Relaxed point defects in XeSrRb2O6 (Fm-3m)

Each is one defect in a periodic cell, named by the atoms that it adds and removes. Nearby atoms may have rearranged, and its site needn't be the most stable one. Unless it was free, the lattice is the bulk crystal's, which may come from another functional.

Rb in place of one O atom (O35Rb13Sr6Xe6, charge +1), loosely relaxed in r2SCAN:
60
Lattice="8.6193 4.3096 -4.3096 4.3096 -8.6193 -4.3096 -4.3096 -4.3096 -8.6193" pbc="T T T"
Rb 6.424 -6.419 -15.088
O 6.21 -8.684 -12.9
Xe 4.289 -8.578 -12.92
O 2.365 -8.523 -12.928
O 4.369 -6.653 -12.926
O 8.38 -6.186 -12.945
Sr 4.307 -4.281 -12.944
O 6.723 -3.99 -12.917
O 4.144 -1.955 -12.881
O 4.287 -8.595 -10.998
O 8.626 -4.299 -10.99
O -0.184 -4.432 -10.91
O 4.229 0.033 -10.888
Rb 2.055 -10.738 -10.786
Rb 2.213 -6.471 -10.785
Rb 6.475 -6.465 -10.754
Rb 2.222 -2.097 -10.763
O -0.028 -8.535 -10.544
O 4.441 -4.302 -10.506
Rb 6.396 -2.285 -10.349
Rb -1.901 -5.674 -8.811
Xe 8.533 -0.036 -8.739
O 1.932 -8.881 -8.635
Xe 0.036 -8.594 -8.611
Sr 4.28 -8.612 -8.618
O 0.41 -6.687 -8.584
O 4.4 -6.253 -8.613
O 2.521 -4.349 -8.636
Xe 4.412 -4.335 -8.575
Sr 8.632 -4.337 -8.6
O 10.916 -4.24 -8.602
Xe 12.822 -4.228 -8.568
Sr 0.403 -4.098 -8.604
O 8.565 -1.952 -8.61
O -0.125 -1.897 -8.607
Sr 4.26 0.049 -8.56
O 6.622 -0.011 -8.561
O 6.32 -4.342 -8.5
O 4.353 -2.398 -8.519
O 8.608 -6.696 -8.444
O 8.686 0.067 -6.8
O 4.34 -4.353 -6.661
Rb 2.22 -6.517 -6.458
Rb 2.217 -2.073 -6.492
Rb 6.433 -6.446 -6.443
O -0.297 -4.458 -6.371
Rb 6.482 -2.108 -6.404
Rb 6.486 2.152 -6.43
O 4.318 -8.636 -6.266
O 8.614 -4.286 -6.223
O 4.399 0.094 -6.168
O 1.842 -4.355 -4.638
O -0.079 -2.416 -4.564
O 4.323 -1.917 -4.361
O 2.371 0.006 -4.37
O 4.185 -6.577 -4.273
Sr 4.312 -4.292 -4.315
Xe 4.303 0.008 -4.244
O 6.222 -0.004 -4.107
Rb 2.061 -2.348 -2.842

Rb in place of one O atom (O35Rb13Sr6Xe6, charge +2, atomic moments summing to 0.9 μB), loosely relaxed in r2SCAN:
60
Lattice="8.6193 4.3096 -4.3096 4.3096 -8.6193 -4.3096 -4.3096 -4.3096 -8.6193" pbc="T T T"
Rb 6.403 -6.383 -15.063
O 8.412 -6.19 -12.957
O 6.229 -8.673 -12.949
Xe 4.304 -8.576 -12.932
O 2.381 -8.528 -12.917
O 4.377 -6.653 -12.931
Sr 4.297 -4.308 -12.934
O 6.711 -3.988 -12.948
O 4.045 -1.915 -12.851
O 4.333 -8.591 -11.009
O 8.605 -4.303 -10.998
O -0.177 -4.438 -10.907
O 4.3 0.04 -10.946
Rb 2.108 -10.71 -10.754
Rb 2.21 -6.474 -10.783
Rb 6.47 -6.47 -10.757
Rb 2.162 -2.133 -10.724
O -0.001 -8.559 -10.552
O 4.438 -4.308 -10.51
Rb 6.422 -2.306 -10.339
Rb -1.945 -5.642 -8.795
O 2.5 -4.367 -8.656
O 10.839 -4.134 -8.652
Xe 8.543 -0.043 -8.714
O 1.94 -8.821 -8.602
Xe 0.028 -8.59 -8.618
Sr 4.294 -8.616 -8.649
O 0.351 -6.675 -8.598
O 4.392 -6.259 -8.599
Xe 4.387 -4.337 -8.58
Sr 8.557 -4.349 -8.602
Xe 12.699 -4.247 -8.58
Sr 0.387 -4.1 -8.59
O 8.563 -1.958 -8.589
O -0.107 -1.892 -8.615
O 6.626 -0.004 -8.569
O 6.288 -4.333 -8.486
O 4.325 -2.398 -8.543
Sr 4.267 0.037 -8.53
O 8.608 -6.698 -8.444
O 8.677 0.068 -6.775
O 4.304 -4.346 -6.664
Rb 2.184 -6.478 -6.505
Rb 6.461 -6.426 -6.461
Rb 2.214 -2.081 -6.486
Rb 6.439 2.125 -6.471
Rb 6.473 -2.111 -6.405
O -0.271 -4.452 -6.349
O 4.452 -8.682 -6.207
O 8.613 -4.278 -6.233
O 4.394 0.094 -6.164
O 1.859 -4.389 -4.602
O -0.049 -2.42 -4.522
O 4.355 -1.92 -4.367
O 2.376 -0.013 -4.356
O 4.334 -6.641 -4.312
Sr 4.334 -4.285 -4.326
Xe 4.307 0.005 -4.24
O 6.227 0.02 -4.107
Rb 2.123 -2.386 -2.824

Sr in place of one O atom (O35Rb12Sr7Xe6, charge +2), loosely relaxed in r2SCAN:
60
Lattice="8.6193 4.3096 -4.3096 4.3096 -8.6193 -4.3096 -4.3096 -4.3096 -8.6193" pbc="T T T"
Xe 8.641 -8.526 -17.078
Rb 6.372 -6.383 -15.097
O 8.394 -6.145 -13.02
O 6.667 -3.935 -12.985
Xe 4.293 -8.572 -12.886
O 2.37 -8.531 -12.91
O 4.357 -6.65 -12.886
Sr 4.239 -4.317 -12.928
O 6.211 -8.652 -12.844
O 4.446 -1.962 -12.652
O 4.265 -8.601 -10.958
O 8.542 -4.346 -10.988
O -0.356 -4.599 -10.869
Rb 2.051 -10.67 -10.76
O 4.021 0.175 -10.843
Rb 2.213 -6.479 -10.72
Rb 6.465 -6.469 -10.729
Rb 2.242 -2.077 -10.71
O -0.029 -8.401 -10.526
O 4.437 -4.359 -10.498
Rb 6.394 -2.297 -10.449
Sr -1.966 -5.874 -9.139
O 11.064 -4.399 -8.806
Xe 8.48 -0.055 -8.79
O 8.541 -1.969 -8.663
O 1.91 -8.726 -8.577
Xe -0.002 -8.563 -8.595
O 2.52 -4.373 -8.611
Xe 4.426 -4.328 -8.571
Sr 8.693 -4.348 -8.571
Sr 0.383 -4.1 -8.596
O 4.345 -2.39 -8.576
O -0.102 -1.89 -8.594
O 6.582 -0.036 -8.554
Sr 4.3 -8.602 -8.55
O 0.194 -6.61 -8.468
O 4.432 -6.253 -8.538
O 6.342 -4.305 -8.518
Sr 4.246 0.053 -8.505
O 8.571 -6.714 -8.277
O 8.697 0.068 -6.844
O 4.361 -4.287 -6.657
Rb 2.223 -6.532 -6.487
Rb 2.219 -2.076 -6.546
Rb 6.556 2.142 -6.455
Rb 6.453 -6.39 -6.414
O -0.431 -4.44 -6.415
Rb 6.495 -2.123 -6.422
O 8.648 -4.261 -6.194
O 4.507 0.204 -6.113
O 1.785 -4.387 -4.785
O -0.147 -2.422 -4.598
O 2.375 -0.016 -4.469
O 4.174 -6.598 -4.368
O 4.375 -1.908 -4.438
Sr 4.338 -4.301 -4.327
Xe 4.289 0.007 -4.209
O 6.191 0.025 -3.933
Rb 2.075 -2.413 -3.126
O 0.49 -0.234 -1.823

Sr in place of one O atom (O35Rb12Sr7Xe6, charge -2), loosely relaxed in r2SCAN:
60
Lattice="8.6193 4.3096 -4.3096 4.3096 -8.6193 -4.3096 -4.3096 -4.3096 -8.6193" pbc="T T T"
Rb 6.475 -6.366 -15.082
O 8.567 -6.21 -13.089
O 2.398 -8.576 -12.866
Xe 4.324 -8.554 -12.852
O 4.315 -6.64 -12.931
Sr 4.27 -4.332 -12.909
O 6.252 -8.542 -12.83
Xe 8.648 -4.269 -12.768
O 6.584 -4.205 -12.672
Xe 4.372 0.025 -12.749
O 4.458 -2.052 -12.616
O 4.31 -8.486 -10.936
O -0.274 -4.662 -10.812
O 8.747 -4.583 -10.818
O 4.126 0.111 -10.789
Rb 2.003 -10.615 -10.731
Rb 6.498 -6.401 -10.728
Rb 2.265 -2.106 -10.671
Rb 2.131 -6.449 -10.648
O -0.291 -8.116 -10.514
O 4.338 -4.343 -10.474
Rb 6.418 -2.227 -10.458
Sr -1.958 -6.269 -9.341
O 11.019 -4.377 -8.667
O 2.034 -8.602 -8.601
Sr 4.336 -8.623 -8.559
O 4.35 -6.268 -8.52
O 6.323 -4.353 -8.535
Sr 8.697 -4.358 -8.518
O 2.44 -4.283 -8.504
Xe 4.386 -4.328 -8.531
Sr 0.177 -4.156 -8.488
O 4.381 -2.362 -8.52
O 0.047 -1.861 -8.477
O 6.621 -0.015 -8.472
Sr 4.318 0.079 -8.485
O 8.603 -2.029 -8.447
O 8.662 -6.672 -8.169
O -2.104 -4.264 -8.077
O 0.04 -6.461 -8.031
O 8.829 0.197 -6.868
O 4.411 -4.319 -6.598
Rb 2.306 -2.03 -6.594
Rb 2.341 -6.662 -6.402
Rb 6.532 -2.124 -6.434
Rb 6.66 2.19 -6.432
Rb 6.469 -6.525 -6.326
O 8.657 -4.32 -6.146
O 4.549 0.32 -6.14
O 1.927 -4.446 -4.806
O -0.083 -2.412 -4.838
O 4.434 -1.924 -4.574
Xe -0.071 -4.409 -4.532
O 2.388 0.118 -4.509
O 4.325 -6.582 -4.271
Sr 4.337 -4.296 -4.236
Xe 4.352 0.038 -4.217
O 6.302 0.016 -4.015
Rb 2.083 -2.264 -3.407
O 0.506 -0.363 -1.92

Xe in place of one O atom (O35Rb12Sr6Xe7, charge +2), loosely relaxed in r2SCAN:
60
Lattice="8.6193 4.3096 -4.3096 4.3096 -8.6193 -4.3096 -4.3096 -4.3096 -8.6193" pbc="T T T"
Rb 6.342 -6.309 -14.825
O 2.388 -8.629 -12.932
Xe 4.311 -8.599 -12.9
O 6.242 -8.625 -12.872
O 4.297 -6.661 -12.883
O 8.546 -6.229 -12.921
Sr 4.295 -4.198 -12.909
O 6.705 -4.151 -12.903
O 4.308 -8.62 -10.978
O -0.032 -4.419 -10.973
O 8.687 -4.286 -11.013
O 3.99 0.09 -11.019
Rb 2.212 -6.503 -10.81
Rb 6.501 -6.511 -10.77
Rb 2.195 -10.761 -10.715
O -0.009 -8.674 -10.569
Rb 2.088 -2.208 -10.58
O 4.576 -4.302 -10.532
Rb 6.652 -2.422 -10.273
O 2.55 -4.38 -8.78
O 1.942 -8.651 -8.673
O 0.112 -6.661 -8.71
Xe -2.29 -5.346 -8.677
Xe 8.624 -0.053 -8.655
Xe 0.015 -8.613 -8.638
Sr 4.333 -8.646 -8.62
O 8.611 -6.752 -8.562
O 4.445 -6.281 -8.641
Xe 4.444 -4.36 -8.603
Sr 8.648 -4.44 -8.586
Sr 0.381 -4.179 -8.606
Xe 12.356 -4.105 -8.616
O 10.694 -3.242 -8.597
O 4.389 -2.423 -8.569
O -0.028 -1.923 -8.574
Sr 4.302 -0.025 -8.609
O 6.69 -0.032 -8.615
O 8.606 -1.974 -8.459
O 6.344 -4.374 -8.405
Rb 2.112 -6.365 -6.718
O 4.26 -4.377 -6.693
O 8.683 0.114 -6.717
Rb 6.368 2.058 -6.672
Rb 6.545 -6.502 -6.495
Rb 2.232 -2.137 -6.475
Rb 6.516 -2.152 -6.403
O -0.104 -4.465 -6.283
O 3.95 -8.542 -6.217
O 8.674 -4.312 -6.207
O 4.364 -0.009 -6.223
O 1.932 -4.445 -4.491
O 0.05 -2.432 -4.456
Sr 4.35 -4.409 -4.351
O 4.453 -1.979 -4.373
O 4.774 -6.802 -4.319
O 2.411 -0.111 -4.32
Xe 4.346 -0.049 -4.296
O 7.564 2.638 -4.304
O 6.274 0.023 -4.235
Rb 2.332 -2.459 -2.711

Xe in place of one O atom (O35Rb12Sr6Xe7, charge +1, atomic moments summing to 0.9 μB), loosely relaxed in r2SCAN:
60
Lattice="8.6193 4.3096 -4.3096 4.3096 -8.6193 -4.3096 -4.3096 -4.3096 -8.6193" pbc="T T T"
Rb 6.357 -6.308 -14.846
O 2.388 -8.592 -12.935
Xe 4.307 -8.59 -12.89
O 4.32 -6.647 -12.881
O 8.519 -6.22 -12.914
Sr 4.288 -4.14 -12.919
O 6.717 -4.124 -12.891
O 6.234 -8.636 -12.838
O 4.286 -8.612 -10.969
O -0.03 -4.426 -10.971
O 8.703 -4.291 -11.004
O 3.944 0.105 -10.957
Rb 2.215 -6.505 -10.807
Rb 6.505 -6.501 -10.773
Rb 2.158 -10.785 -10.743
O -0.02 -8.658 -10.568
Rb 2.102 -2.188 -10.577
O 4.573 -4.295 -10.535
Rb 6.655 -2.424 -10.292
O 2.563 -4.361 -8.763
O 1.953 -8.729 -8.698
O 0.21 -6.679 -8.694
O 4.446 -6.275 -8.655
Xe -2.235 -5.303 -8.683
Xe 8.612 -0.061 -8.665
Sr 4.325 -8.653 -8.603
Xe 0.034 -8.602 -8.634
O 8.613 -6.763 -8.554
Xe 4.458 -4.356 -8.604
Sr 8.672 -4.448 -8.58
Sr 0.394 -4.184 -8.61
Xe 12.378 -4.123 -8.614
O 10.7 -3.287 -8.604
O 4.416 -2.42 -8.563
O -0.041 -1.919 -8.565
Sr 4.296 -0.008 -8.623
O 6.679 -0.017 -8.629
O 8.568 -1.969 -8.455
O 6.36 -4.388 -8.419
Rb 2.15 -6.377 -6.696
O 4.288 -4.37 -6.694
O 8.671 0.115 -6.725
Rb 6.374 2.068 -6.673
Rb 6.517 -6.523 -6.472
Rb 2.229 -2.137 -6.473
Rb 6.515 -2.148 -6.399
O 3.941 -8.539 -6.271
O -0.103 -4.479 -6.293
O 8.674 -4.311 -6.198
O 4.361 -0.012 -6.223
O 1.922 -4.451 -4.495
O 0.046 -2.44 -4.482
O 4.412 -1.99 -4.378
O 4.723 -6.726 -4.318
Sr 4.344 -4.405 -4.341
O 2.409 -0.103 -4.322
Xe 4.346 -0.061 -4.296
O 7.544 2.572 -4.306
O 6.267 -0.035 -4.23
Rb 2.299 -2.454 -2.715

Xe in place of one O atom (O35Rb12Sr6Xe7, charge -1, atomic moments summing to 0.9 μB), loosely relaxed in r2SCAN:
60
Lattice="8.6193 4.3096 -4.3096 4.3096 -8.6193 -4.3096 -4.3096 -4.3096 -8.6193" pbc="T T T"
Rb 6.39 -6.314 -14.969
O 2.371 -8.528 -12.95
Xe 4.303 -8.55 -12.897
O 4.355 -6.598 -12.903
O 8.475 -6.211 -12.933
Sr 4.305 -4.112 -12.932
O 6.742 -4.111 -12.862
O 6.239 -8.631 -12.819
O 4.273 -8.56 -10.964
O -0.061 -4.433 -10.961
O 8.705 -4.313 -10.999
O 4.01 0.063 -10.89
Rb 2.112 -10.842 -10.772
Rb 2.211 -6.508 -10.804
Rb 6.505 -6.477 -10.775
O -0.046 -8.586 -10.56
Rb 2.11 -2.129 -10.618
O 4.583 -4.3 -10.521
Rb 6.574 -2.341 -10.271
O 2.555 -4.384 -8.805
O 1.952 -8.829 -8.729
Xe -2.106 -5.433 -8.749
Xe 8.595 -0.067 -8.683
Sr 4.301 -8.652 -8.601
Xe 0.051 -8.601 -8.63
O 0.37 -6.705 -8.634
O 4.439 -6.27 -8.642
Xe 4.435 -4.353 -8.596
Sr 8.635 -4.41 -8.591
Xe 12.528 -4.224 -8.606
Sr 0.425 -4.129 -8.581
O 10.76 -3.606 -8.575
O -0.071 -1.895 -8.563
Sr 4.284 0.015 -8.615
O 6.608 -0.018 -8.599
O 8.673 -6.738 -8.508
O 4.362 -2.419 -8.541
O 8.561 -2.035 -8.472
O 6.331 -4.367 -8.39
O 4.239 -4.36 -6.694
O 8.678 0.115 -6.678
Rb 2.177 -6.415 -6.552
Rb 6.418 2.091 -6.637
Rb 2.194 -2.122 -6.467
Rb 6.463 -6.528 -6.424
O -0.153 -4.499 -6.372
Rb 6.527 -2.102 -6.409
O 3.976 -8.576 -6.329
O 8.669 -4.301 -6.212
O 4.381 0.041 -6.206
O 1.976 -4.448 -4.532
O 0.012 -2.38 -4.54
O 4.343 -1.962 -4.404
O 4.57 -6.632 -4.316
Sr 4.335 -4.371 -4.33
O 2.409 -0.006 -4.345
Xe 4.348 -0.037 -4.282
O 7.71 2.425 -4.289
O 6.26 -0.106 -4.184
Rb 2.175 -2.411 -2.814

Xe in place of one Rb atom (O36Rb11Sr6Xe7, charge +1, atomic moments summing to 1.8 μB), loosely relaxed in r2SCAN:
60
Lattice="8.6193 4.3096 -4.3096 4.3096 -8.6193 -4.3096 -4.3096 -4.3096 -8.6193" pbc="T T T"
Rb 6.465 -6.387 -15.125
O 6.252 -8.501 -13.21
Xe 4.372 -8.688 -12.919
O 4.082 -6.794 -12.883
O 8.543 -6.229 -12.944
Sr 4.288 -4.409 -12.934
O 6.652 -4.29 -12.867
Xe 8.582 -4.304 -12.932
O 4.243 -2.027 -12.808
O 2.379 -8.956 -12.483
Xe 1.819 -10.823 -11.269
O 4.623 -8.677 -11.028
O 0.012 -4.294 -10.99
O 8.658 -4.313 -10.996
O 4.957 0.437 -10.855
Rb 6.479 -6.435 -10.754
Rb 2.128 -2.24 -10.775
Rb 6.477 -2.186 -10.761
Rb 2.104 -6.453 -10.728
O -0.138 -8.565 -10.556
O 4.272 -4.346 -10.561
O -2.378 -4.501 -8.997
Sr 4.258 -8.664 -8.702
O 1.888 -8.637 -8.705
O 6.223 -4.307 -8.65
O 4.279 -2.381 -8.665
O 0.185 -1.972 -8.656
O -0.023 -6.687 -8.6
O 8.599 -6.668 -8.615
O 4.299 -6.259 -8.609
Sr -0.025 -4.331 -8.596
O 2.364 -4.331 -8.597
Xe 4.293 -4.323 -8.634
Sr 8.598 -4.306 -8.608
O 8.611 -1.951 -8.586
Sr 4.312 0.008 -8.558
Xe 8.593 -0.019 -8.616
O 6.677 -0.042 -8.543
O 10.998 -4.287 -8.4
O 4.333 -4.297 -6.699
O 8.646 -0.004 -6.68
Rb 6.439 -6.504 -6.555
Rb 2.103 -6.459 -6.495
Rb 6.422 -2.132 -6.493
Rb 6.401 2.108 -6.512
Rb 2.173 -2.214 -6.448
O 4.056 -8.709 -6.313
O -0.064 -4.361 -6.231
O 8.293 -4.354 -6.176
O 4.247 0.012 -6.223
O 4.339 -6.595 -4.527
O 1.91 -4.339 -4.354
Xe 8.621 4.172 -4.43
Sr 4.251 -4.191 -4.337
O -0.013 -2.407 -4.318
O 4.324 -1.901 -4.304
O 2.359 -0.006 -4.271
Xe 4.289 0.024 -4.296
O 6.22 0.024 -4.338
Rb 2.138 -2.227 -2.238

Xe in place of one Sr atom (O36Rb12Sr5Xe7, charge +2), loosely relaxed in r2SCAN:
60
Lattice="8.6193 4.3096 -4.3096 4.3096 -8.6193 -4.3096 -4.3096 -4.3096 -8.6193" pbc="T T T"
Rb 6.474 -6.522 -15.139
O 6.683 -4.421 -13.056
Xe 4.301 -8.625 -12.985
O 6.217 -8.623 -13.015
O 4.31 -6.714 -13.028
O 4.263 -1.977 -12.984
O 8.819 -6.211 -12.941
Sr 4.253 -4.319 -12.924
Xe 8.571 -4.311 -12.945
O 2.415 -8.613 -12.695
O 4.244 -0.06 -11.051
Rb 1.959 -10.987 -10.968
O -0.038 -4.316 -11.012
O 8.571 -4.298 -11.033
O 4.641 -8.297 -10.915
Rb 2.137 -6.353 -10.783
Rb 2.138 -2.204 -10.806
Rb 6.389 -2.168 -10.81
Rb 6.537 -6.4 -10.722
O 4.3 -4.333 -10.572
O 0.206 -8.614 -10.529
Xe 3.858 -9.074 -9.113
O -2.42 -4.367 -8.66
O 10.941 -4.339 -8.654
O 8.509 -1.954 -8.723
O -0.051 -6.704 -8.613
O 8.579 -6.717 -8.635
O 4.302 -6.287 -8.618
Sr 8.588 -4.364 -8.636
Sr -0.014 -4.297 -8.648
O 2.361 -4.308 -8.624
Xe 4.299 -4.345 -8.636
O 6.229 -4.32 -8.64
O 4.309 -2.404 -8.645
Xe 8.614 -0.065 -8.621
Sr 4.301 -0.037 -8.642
O 6.715 0.177 -8.633
O -0.001 -1.894 -8.39
O 2.036 -8.315 -8.337
O 4.319 -4.318 -6.698
O 8.598 -0.09 -6.708
Rb 6.342 -6.585 -6.564
Rb 2.254 -2.178 -6.483
Rb 6.396 -2.175 -6.479
Rb 2.208 -6.396 -6.422
Rb 6.431 2.117 -6.387
O 4.263 -8.636 -6.318
O 4.275 -0.025 -6.27
O 8.474 -4.452 -6.244
O 0.009 -4.135 -6.21
Xe 8.563 4.261 -4.381
O 4.266 -6.723 -4.347
O 1.912 -4.37 -4.283
Sr 4.321 -4.328 -4.338
O 4.277 -1.964 -4.316
O 2.303 -0.016 -4.328
Xe 4.248 -0.028 -4.331
O 6.187 -0.032 -4.334
O 0.285 -2.301 -4.022
Rb 2.212 -2.104 -2.111
